Relaxed crystal structures

La8NiIr5 (I-4), relaxed in r2SCAN:
{"group": "I-4", "cell": {"a": 8.978, "c": 8.976}, "sites": [["La", "8g", 0.0572, 0.3071, 0.9314], ["La", "8g", 0.0577, 0.1953, 0.3215], ["Ni", "2a", 0, 0, 0], ["Ir", "2c", 0, 0.5, 0.25], ["Ir", "8g", 0.1299, 0.2518, 0.6264]]}

LaTa2Ir2 (I4/mmm), relaxed in r2SCAN:
{"group": "I4/mmm", "cell": {"a": 4.457, "c": 10.683}, "sites": [["La", "2a", 0, 0, 0], ["Ta", "4d", 0, 0.5, 0.25], ["Ir", "4e", 0, 0, 0.372]]}
